Relaxed surfaces of Zr5Sn4O15 (P-1)

Miller indices refer to the conventional cell with roughly a = 5.1 Å, b = 5.2 Å, c = 24.1 Å, alpha = 83.8°, beta = 96.1°, gamma = 90.0°. A slab's termination, or an adsorbate's site, needn't be the most stable one. Unless it was free, the lattice is the bulk crystal's, which may come from another functional.

A (001) slab (30 O, 8 Sn and 10 Zr atoms), relaxed in r2SCAN with the first 32 atoms held:
48
Lattice="5.0879 0 0 0.0491 5.268 0 0 0 38.8653" pbc="T T F"
O 3.47 2.008 12.348
Zr 0.14 3.04 12.604
Zr 2.339 0.41 13.037
O 4.129 4.635 13.279
O 0.781 1.565 14.03
O 1.321 4.1 14.244
O 3.073 1.032 14.986
Zr 4.863 5.243 15.243
Zr 1.951 2.613 15.657
O 3.703 3.668 15.906
O 0.384 1.47 16.651
O 0.902 4.199 16.871
O 2.671 2.002 17.616
Zr 4.423 3.056 17.865
Zr 1.511 0.426 18.279
O 3.301 4.637 18.536
O 5.053 1.569 19.278
O 0.505 4.104 19.492
O 2.245 1.034 20.243
Zr 4.035 5.259 20.485
Zr 1.146 2.629 20.918
O 2.905 3.661 21.174
O 4.679 1.478 21.9
O 0.083 4.217 22.097
O 1.9 2.015 22.91
Zr 3.589 3.162 23.181
Sn 0.707 0.425 23.418
O 2.457 4.699 23.749
O 4.609 1.733 24.58
O 4.857 4.365 24.719
Sn 3.54 0.317 26.022
Sn 0.875 2.961 26.021
Sn 2.939 0.233 7.895
O 1.562 1.384 8.886
O 1.998 4.059 9.046
O 3.965 0.963 9.616
Sn 0.639 5.26 10.088
Zr 2.745 2.57 10.337
O 4.514 3.66 10.583
O 1.195 1.446 11.447
O 1.714 4.172 11.646
O 4.82 1.589 27.321
O 4.839 4.216 27.38
Sn 3.461 2.944 28.558
Sn 0.538 0.289 28.875
O 4.289 1.586 29.928
O 4.296 4.299 29.945
Sn 3.037 0.329 30.938

A (100) slab (90 O, 24 Sn and 30 Zr atoms), relaxed in r2SCAN:
144
Lattice="5.2682 0 0 -2.4514 23.9418 0 0 0 30.579" pbc="T T F"
O 0.348 7.298 7.239
O 1.45 4.51 7.609
Sn 2.085 8.351 7.685
O 1.463 1.709 7.794
O -1.247 22.893 8.039
Sn -0.375 10.938 8.074
Sn 2.017 13.903 8.308
O -0.816 20.168 8.297
O -1.463 17.441 8.545
Zr 0.338 5.912 8.565
Zr 2.326 3.235 8.77
Zr 0.438 0.564 8.98
O 1.018 9.629 9.02
O 0.904 12.29 9.053
Zr -0.118 21.839 9.21
O 4.014 4.547 9.397
O 1.873 7.031 9.367
Zr 3.234 19.197 9.429
O 4.047 1.873 9.599
O 0.703 14.935 9.642
O 3.313 13.008 9.688
O 3.857 10.237 9.763
Sn -0.249 16.658 9.848
O 1.537 23.135 9.838
O 4.431 7.152 9.985
O 1.606 20.447 10.091
O 1.434 4.582 10.183
O 1.34 2.009 10.312
Sn 2.226 11.294 10.509
O 1.396 17.727 10.462
O -1.015 23.349 10.515
Sn 2.935 5.993 10.731
O -1.112 20.746 10.739
Sn -0.065 8.897 10.757
Zr -0.17 3.429 10.978
Sn -0.437 13.619 10.97
O -1.516 15.529 10.983
O -1.107 18.198 11.038
Zr 2.977 0.764 11.16
Zr 2.638 22.072 11.42
Zr 0.489 19.442 11.701
O 4.368 5.211 11.966
O 3.576 2.593 12.052
Zr 2.53 16.76 12.088
O 4.522 -0.002 12.266
O 1.785 6.332 12.352
O 1.092 21.325 12.509
O 0.927 3.572 12.759
O 2.033 18.687 12.815
O 1.904 0.884 12.945
O 0.991 15.937 12.994
O -1.537 22.19 13.193
Zr 0.412 5.523 13.532
O -0.569 19.586 13.455
Sn 2.836 8.424 13.735
O -1.525 16.925 13.691
Zr 2.517 2.792 13.793
Zr 0.349 0.148 14.028
Sn 0.191 11.093 14.121
Zr 0.047 21.472 14.305
Sn 2.813 13.709 14.458
O 3.994 4.14 14.578
Zr 3.152 18.84 14.58
O 4.288 6.841 14.679
O 4.127 1.505 14.772
Sn 0.083 16.263 14.776
O 1.66 6.996 14.917
O 1.567 22.819 15.041
O 1.486 4.363 15.064
O 1.494 9.626 15.116
O 4.139 9.585 15.113
O 1.405 1.703 15.298
O 1.649 20.191 15.281
O -1.085 12.309 15.466
O 1.56 12.268 15.463
O 1.567 17.532 15.515
O -0.965 23.017 15.538
O 1.394 14.898 15.662
Sn 2.971 5.632 15.803
O -1.074 20.389 15.807
O -1.234 15.054 15.9
Zr -0.098 3.054 15.999
O -0.941 17.754 16.001
Sn 0.24 8.185 16.121
Zr 3.007 0.422 16.274
Sn 2.863 10.802 16.458
Zr 2.705 21.746 16.551
Sn 0.218 13.47 16.844
Zr 0.537 19.102 16.786
O 4.579 4.97 16.888
Zr 2.642 16.372 17.048
O 3.623 2.308 17.124
O 2.14 23.646 17.386
O 2.062 5.957 17.585
O 1.15 21.01 17.634
O 1.021 3.207 17.764
O 2.127 18.322 17.82
O 1.962 0.569 18.07
O 1.269 15.562 18.227
O -1.468 21.897 18.313
Zr 0.523 5.135 18.491
O -0.522 19.301 18.527
O -1.314 16.683 18.613
Zr 2.565 2.452 18.878
Zr -2.036 23.764 19.159
Zr 0.077 21.131 19.419
O 4.16 3.696 19.541
O 4.57 6.365 19.596
Sn 3.491 8.275 19.609
Zr 3.224 18.465 19.601
O 4.166 1.148 19.84
Sn 3.119 12.997 19.822
Sn 0.119 15.901 19.848
O 1.657 4.168 20.117
Sn 0.828 10.6 20.07
O 1.618 22.487 20.064
O 1.714 19.885 20.267
O 1.62 17.312 20.396
O 1.448 1.447 20.488
O -1.377 14.742 20.595
Sn 3.303 5.237 20.731
O -0.934 22.701 20.741
O -0.803 11.657 20.816
O 2.35 6.959 20.937
O -0.259 8.886 20.891
O -0.993 20.021 20.98
Zr -0.181 2.697 21.15
O 1.181 14.864 21.212
O -0.96 17.348 21.182
Zr 3.172 0.055 21.369
O 2.15 9.604 21.526
O 2.036 12.265 21.559
Zr 2.616 21.331 21.599
Zr 0.728 18.659 21.809
O 4.517 4.453 22.034
Zr 2.716 15.982 22.014
O 3.87 1.726 22.282
Sn 1.037 7.991 22.271
Sn 3.429 10.956 22.505
O 1.849 22.943 22.54
O 1.591 20.185 22.785
Sn 0.969 13.543 22.894
O 1.604 17.384 22.97
O 2.706 14.596 23.34

A (11-2) slab (90 O, 24 Sn and 30 Zr atoms), relaxed in r2SCAN with the first 58 atoms held:
144
Lattice="7.2898 0 0 -3.6715 25.1501 0 0 0 26.1561" pbc="T T F"
O 5.342 4.859 10.989
O 0.208 10.587 10.97
Zr 4.355 0.628 11.053
Sn 0.317 14.895 11.247
O -0.196 20.949 11.206
Sn 3.813 14.898 11.421
O 4.327 8.844 11.461
Zr 3.447 4.015 11.614
O 3.923 19.206 11.698
O -1.211 24.934 11.679
O 2.014 13.612 11.792
O 3.379 6.178 11.897
O -0.116 8.138 11.916
O 4.981 2.44 12.04
Zr -0.438 3.699 11.978
O 1.48 4.425 12.034
Zr 5.291 6.916 11.976
Sn 2.165 17.992 12.177
Zr 1.422 6.578 12.33
Sn -1.588 18.024 12.271
O 3.082 23.168 12.378
O 0.501 1.809 12.504
O 2.25 10.986 12.607
O 4.015 16.726 12.637
O 2.023 20.601 12.818
O -1.404 22.551 12.823
Sn 0.485 9.868 12.928
Zr 3.916 21.217 12.87
O -0.489 5.738 12.954
O 4.775 0.065 13.202
Sn 0.129 21.086 13.228
O 2.017 8.403 13.333
Zr 3.988 9.736 13.286
O -1.409 10.353 13.338
O 3.888 14.227 13.519
O -1.636 19.968 13.55
O 3.784 3.994 13.652
O 4.821 7.785 13.778
Zr -0.808 24.376 13.827
Sn 2.202 12.929 13.885
Sn -1.551 12.961 13.979
O 2.805 1.378 14.122
O 6.594 3.363 14.116
Zr 4.724 2.104 14.178
O 0.73 22.815 14.24
Zr 2.612 24.037 14.18
O -2.765 24.775 14.26
O -1.4 17.342 14.364
Zr 0.838 1.789 14.542
O 1.825 6.02 14.478
O 3.981 11.748 14.459
Sn 4.09 16.055 14.735
O 3.577 22.109 14.695
O 0.81 10.005 14.95
Sn 0.296 16.059 14.91
Zr -0.07 5.175 15.103
O 6.233 0.944 15.167
O 0.406 20.366 15.186
O 1.615 3.954 7.539
O 5.038 3.506 7.948
Sn -0.241 13.87 7.877
Sn -1.448 17.568 7.9
O 0.604 7.603 7.967
O 0.284 18.694 8.033
Zr -0.136 3.106 8.212
O 3.576 6.877 8.345
O -1.734 12.621 8.252
O 1.271 1.546 8.533
Zr 1.566 5.986 8.457
Zr 3.108 2.578 8.627
O -0.348 5.092 8.606
Sn 1.69 17.025 8.722
O -0.689 21.957 8.87
O 4.229 1.024 9.048
Zr 4.968 5.405 8.975
O -0.244 16.168 9.029
O 5.673 9.709 9.067
O -2.02 19.299 9.088
Zr 0.24 20.319 9.311
O 2.174 21.358 9.285
O 3.162 4.523 9.528
Sn 4.042 8.619 9.46
O 2.178 9.241 9.56
Zr 0.227 8.592 9.709
O 0.322 13.323 9.833
Sn 3.588 19.967 9.839
O -2.706 24.034 9.795
O 5.616 7.213 9.894
Sn 5.56 11.751 10.066
O 1.917 18.799 10.062
O -0.147 2.824 10.154
O 1.18 6.689 10.288
Zr 2.777 23.223 10.4
Sn 1.943 11.843 10.45
Zr 0.944 0.895 10.605
Zr -1.146 22.874 10.607
O 0.771 23.655 10.625
O 6.336 0.187 10.695
O 2.748 2.242 10.682
O 2.026 16.144 10.799
O -3.012 21.646 10.788
O 3.626 9.308 15.368
O -1.412 14.809 15.357
O 1.537 3.561 15.474
O 5.239 5.616 15.461
O -0.157 7.299 15.531
Zr 1.76 8.08 15.549
Zr 3.341 4.909 15.551
Sn -1.329 19.111 15.706
Zr 5.126 7.731 15.756
O -0.566 24.265 15.868
O 4.433 2.979 16.002
O -1.304 12.155 16.094
Sn 2.344 19.203 16.09
Sn 4.315 10.987 16.317
O 0.292 17.631 16.324
O 2.287 23.74 16.262
O 3.319 6.92 16.361
Zr 0.387 22.362 16.447
O 1.124 1.28 16.628
O -1.564 21.712 16.596
Sn 3.862 22.335 16.696
Zr 0.374 10.635 16.845
O 5.729 9.596 16.871
O 0.057 4.779 17.108
O 2.634 11.655 17.068
O 0.858 14.786 17.127
O 2.231 21.244 17.09
Zr 6.607 0.398 17.181
O 1.303 8.996 17.286
Sn -1.077 13.929 17.434
Zr 1.178 3.225 17.53
O 4.633 0.712 17.55
O 3.014 4.258 17.623
Zr -0.952 24.968 17.699
O -2.962 24.077 17.811
Zr 4.422 2.697 17.944
O 2.348 18.333 17.904
O 0.329 12.26 18.123
O 6.537 2.297 18.208
O 0.009 23.351 18.189
Sn 2.062 13.385 18.257
Sn 0.855 17.083 18.279
O 2.67 1.849 18.617

A (1-12) slab (120 O, 32 Sn and 40 Zr atoms), relaxed in r2SCAN:
192
Lattice="7.358 0 0 0.9563 26.1226 0 0 0 29.0174" pbc="T T F"
O 1.174 2.074 7.573
O 4.138 2.685 7.69
O 2.272 17.356 7.829
O 6.193 0.365 8.436
Zr 2.236 3.605 8.414
O 3.761 5.128 8.447
Zr 5.602 4.146 8.462
O 0.292 4.455 8.537
O 0.558 14.255 8.461
O 6.114 18.763 8.577
Zr 3.981 18.557 8.715
O 2.212 19.766 8.655
Sn 0.737 18.365 8.75
O 3.641 25.766 8.771
Zr 0.809 0.737 8.947
Zr 4.397 1.029 8.928
Sn 2.25 15.376 8.928
O 0.92 7.176 8.978
O 6.133 10.997 8.981
Sn 6.163 15.285 9.059
O 6.431 21.78 9.329
O 1.948 22.607 9.391
O 4.079 7.954 9.51
Sn 7.749 12.256 9.498
Sn 4.336 12.147 9.565
Sn 2.111 8.798 9.704
O 2.469 2.121 9.793
O 5.489 2.77 9.807
O 5.781 5.601 9.915
O 0.65 16.639 9.855
Sn 5.803 9.192 10.115
O 6.073 13.42 10.121
O 3.8 17.277 10.086
O 4.195 20.059 10.074
Zr 3.384 24.048 10.054
Zr 7.383 23.342 10.17
O 1.457 24.98 10.18
Zr 0.462 5.906 10.314
Sn 3.811 6.111 10.335
O 2.178 4.636 10.365
O 5.461 24.145 10.382
Zr 2.269 20.867 10.526
O 7.963 19.305 10.593
Zr 6.159 20.363 10.668
O 4.321 10.451 10.815
O 4.676 0.668 10.938
O 0.282 1.367 10.908
O 2.178 7.184 11.165
O 5.893 15.835 11.238
O 3.417 22.429 11.41
O 7.754 21.792 11.492
Zr 1.865 2.871 11.683
O 4.05 12.926 11.729
Zr 5.773 2.33 11.791
O 7.307 3.813 11.786
O 3.438 25.157 11.79
O 5.761 18.398 11.924
Sn 4.282 16.944 12.015
Zr 7.611 17.224 11.959
O 3.861 2.943 12.206
O 4.305 5.652 12.222
O 7.345 24.285 12.182
Zr 1.519 25.837 12.231
Sn 5.872 13.914 12.323
O 2.296 17.415 12.333
Zr 5.468 25.314 12.298
Sn 2.323 13.974 12.391
O 2.231 9.62 12.493
O 2.64 20.247 12.513
O 7.447 6.44 12.557
O 5.564 20.975 12.612
Sn 3.939 10.87 12.848
Sn 0.472 10.757 12.902
O 6.066 0.64 13.077
O 1.585 1.404 13.091
O 4.129 15.235 13.145
O 1.968 4.289 13.323
Sn 2.037 7.685 13.282
Sn 5.793 7.7 13.401
O 2.145 12.1 13.351
O 7.353 15.968 13.427
Zr 3.603 21.958 13.395
Zr 7.04 22.436 13.422
O 7.728 18.741 13.475
O 5.133 23.453 13.488
Zr 3.986 4.432 13.742
Sn 7.344 4.703 13.702
O 5.814 3.214 13.783
O 1.701 22.557 13.89
O 7.578 8.826 14.006
O 4.275 17.82 13.954
Zr 2.365 18.83 13.977
Zr 5.813 19.306 13.982
O 1.948 25.3 14.176
O 4.845 25.997 14.263
O 5.713 5.779 14.454
O 2.094 14.417 14.563
O 3.918 20.322 14.755
O 6.815 21.018 14.842
Zr 1.994 0.89 15.036
Zr 5.442 1.366 15.04
O 7.587 11.37 15.011
O 3.532 2.376 15.063
O 7.062 23.762 15.127
O 1.992 16.982 15.234
Sn 7.821 15.493 15.315
Zr 3.821 15.764 15.276
O 0.078 1.455 15.542
O 3.63 22.865 15.529
O 0.454 4.228 15.591
Sn 2.014 12.496 15.616
Zr 1.723 23.883 15.595
Zr 5.16 24.361 15.623
O 5.661 8.096 15.667
Sn 5.77 12.511 15.735
O 5.839 15.907 15.694
O 3.678 4.961 15.873
O 6.222 18.792 15.927
O 1.741 19.556 15.941
Sn 7.334 9.439 16.115
Sn 3.867 9.326 16.169
O 3.199 25.343 16.406
O 5.575 10.576 16.525
O 7.718 13.756 16.46
O 6.123 26.072 16.505
Sn 5.484 6.222 16.626
O 5.511 2.781 16.685
Sn 1.934 6.282 16.695
Zr 3.295 21.005 16.719
O 3.501 14.544 16.795
O 3.946 17.253 16.811
Zr 7.244 20.482 16.786
O 1.418 22.034 16.835
Sn 3.525 3.252 17.002
O 2.046 1.798 17.093
Zr 0.195 2.972 17.059
O 7.858 16.383 17.232
Zr 2.034 17.866 17.226
O 5.325 21.161 17.228
O 3.757 7.27 17.289
Zr 5.941 17.325 17.334
O 1.009 24.526 17.526
O 5.346 23.89 17.607
O 1.914 4.361 17.78
O 5.628 13.012 17.852
O 7.525 18.829 18.109
O 3.131 19.528 18.08
O 3.486 9.745 18.203
Zr 2.604 25.955 18.349
O 7.202 0.891 18.424
Zr 6.494 25.451 18.491
O 3.302 22.173 18.635
Sn 3.996 14.085 18.682
Zr 7.345 14.29 18.703
O 5.629 15.56 18.652
O 7.306 21.338 18.837
Zr 1.38 22.977 18.847
O 3.612 0.137 18.943
O 4.007 2.919 18.932
O 1.733 6.776 18.896
Sn 2.004 11.004 18.902
Zr 5.379 22.271 18.963
O 2.026 14.595 19.102
O 7.156 3.557 19.162
O 2.318 17.426 19.21
O 5.338 18.075 19.225
Sn 5.696 11.398 19.313
Sn 7.415 7.94 19.519
Sn 3.471 8.049 19.453
O 3.728 12.242 19.507
O 6.815 23.712 19.627
O 2.332 24.539 19.689
Sn 1.644 4.911 19.958
O 1.674 9.199 20.036
O 6.886 13.02 20.04
Sn 5.557 4.82 20.089
Zr 3.41 19.167 20.09
Zr 6.998 19.459 20.071
O 5.122 20.553 20.247
Zr 3.825 1.639 20.303
Sn 7.07 1.831 20.267
O 5.594 0.43 20.363
O 1.693 1.433 20.44
O 7.514 15.741 20.481
O 7.249 5.941 20.557
O 4.046 15.068 20.57
Zr 2.205 16.05 20.556
Zr 5.571 16.591 20.603
O 1.614 19.831 20.581
O 5.535 2.84 21.189
O 3.669 17.511 21.327
O 6.633 18.122 21.444

A (10-2) slab (90 O, 24 Sn and 30 Zr atoms), relaxed in r2SCAN with the first 68 atoms held:
144
Lattice="5.2682 0 0 -2.3566 25.2494 0 0 0 30.4016" pbc="T T F"
O 1.593 9.724 11.761
O -1.061 23.919 11.844
Zr 5.083 0.215 11.991
O 4.478 2.304 12.036
O 1.851 3.372 12.309
Zr 2.479 5.452 12.36
Sn 0.2 11.32 12.393
O 3.973 7.011 12.539
Sn 0.076 19.76 12.486
O 1.558 21.225 12.677
O 1.448 7.349 12.916
Sn 2.93 8.813 13.107
O -0.966 21.563 13.054
Sn 2.807 17.253 13.2
Zr 0.527 23.122 13.233
O 1.155 25.202 13.284
O 0.885 1.02 13.557
Zr 0.28 3.109 13.602
O 4.068 4.654 13.749
O 1.414 18.849 13.832
O -1.221 19.053 13.997
Sn 0.203 14.714 14.113
O 1.339 5.025 14.167
Zr -0.13 6.587 14.32
O -0.737 8.718 14.387
Zr 2.628 20.714 14.517
O 2.135 22.835 14.512
O 1.952 9.684 14.616
O 1.556 16.35 14.71
O -1.091 16.388 14.702
O -0.5 23.923 14.808
Zr 2.472 0.767 14.855
Sn 2.849 12.2 14.935
O 3.973 2.308 15.004
O 1.438 2.678 15.398
Zr 2.939 4.219 15.546
Sn 0.205 18.036 15.466
O 3.554 6.313 15.593
O -1.124 13.848 15.7
O 1.498 13.886 15.692
O 1.102 20.551 15.786
O 0.918 7.4 15.889
Zr 0.426 9.522 15.885
O -1.478 21.518 16.015
Zr -2.085 23.648 16.082
O 1.714 25.21 16.235
Sn 2.851 15.521 16.289
O -0.994 11.182 16.404
O 1.64 11.386 16.57
O 1.343 0.332 16.653
Zr -0.138 1.877 16.8
O 4.525 3.966 16.845
O 1.899 5.034 17.117
Zr 2.527 7.114 17.169
Sn 0.247 12.982 17.202
O 4.02 8.673 17.348
Sn 0.124 21.422 17.294
O 1.606 22.887 17.485
O 1.495 9.011 17.725
Sn 2.977 10.475 17.916
O -0.919 23.225 17.862
Sn 2.854 18.915 18.008
Zr 0.574 24.784 18.041
O 3.559 1.615 18.093
O 0.933 2.682 18.365
Zr 0.328 4.771 18.411
O 4.115 6.316 18.558
O 1.461 20.511 18.64
O 1.198 2.373 7.157
O 3.891 5.227 7.678
Zr 2.358 3.858 7.824
Sn 2.849 7.223 7.988
O 1.371 5.579 8.133
Sn 2.869 15.939 8.396
O -1.044 25.022 8.476
O 1.433 17.556 8.689
Zr 0.393 1.505 8.793
O 3.91 2.877 8.862
Zr -0.237 5.053 9.385
O -1.359 17.586 9.356
O 1.271 3.328 9.52
Sn 0.192 13.216 9.523
O 4.421 7.062 9.564
O 1.833 8.178 9.723
O 2.058 20.892 9.706
O -0.726 22.484 9.817
Zr 2.452 19.035 9.875
Sn 2.763 10.151 10.016
O 4.004 0.583 10.105
O -0.908 15.028 10.115
O 1.703 15.249 10.062
Sn 0.258 16.699 10.094
Zr -0.025 24.359 10.051
O 1.414 1.014 10.669
Zr 2.936 2.543 10.775
O 3.52 4.61 10.777
O 0.912 5.781 11.036
Zr 0.362 7.801 11.032
O -1.132 12.381 10.96
O 1.435 12.537 11.074
Zr 3.17 21.976 11.105
O 0.939 18.348 11.196
O -1.453 19.808 11.191
O 1.667 23.517 11.369
O 4.202 9.492 11.53
Sn 2.888 13.941 11.685
Sn 0.166 16.295 18.717
O -1.148 20.743 18.872
O 1.387 6.718 19.033
O -0.761 10.427 19.21
O 2.115 11.887 19.205
Zr -0.116 8.26 19.297
O 1.619 17.699 19.327
O -1.082 17.855 19.441
Zr 2.691 22.434 19.37
O 2.142 24.455 19.366
O 1.89 0.376 19.625
Zr 2.475 2.443 19.627
O 3.996 3.972 19.732
O 1.406 4.403 20.296
Sn 2.796 13.536 20.307
O 1.35 14.987 20.34
O -1.307 15.208 20.286
Zr 3.079 5.876 20.351
Sn 0.291 20.084 20.385
Zr 0.602 11.201 20.527
O 3.78 7.751 20.585
O 0.996 9.343 20.696
O 1.221 22.057 20.679
O -1.367 23.173 20.837
O 4.14 1.658 20.881
Sn 2.862 17.019 20.879
O -0.855 12.649 21.046
Zr -1.978 25.182 21.016
O 1.501 2.109 21.54
Zr -0.251 3.481 21.608
O 1.62 12.68 21.713
O 4.098 5.214 21.925
Sn 0.185 14.296 22.005
O 1.682 24.657 22.269
Sn 0.205 23.013 22.413
Zr 3.052 1.128 22.578
O -0.838 25.009 22.724
O 4.212 2.613 23.245
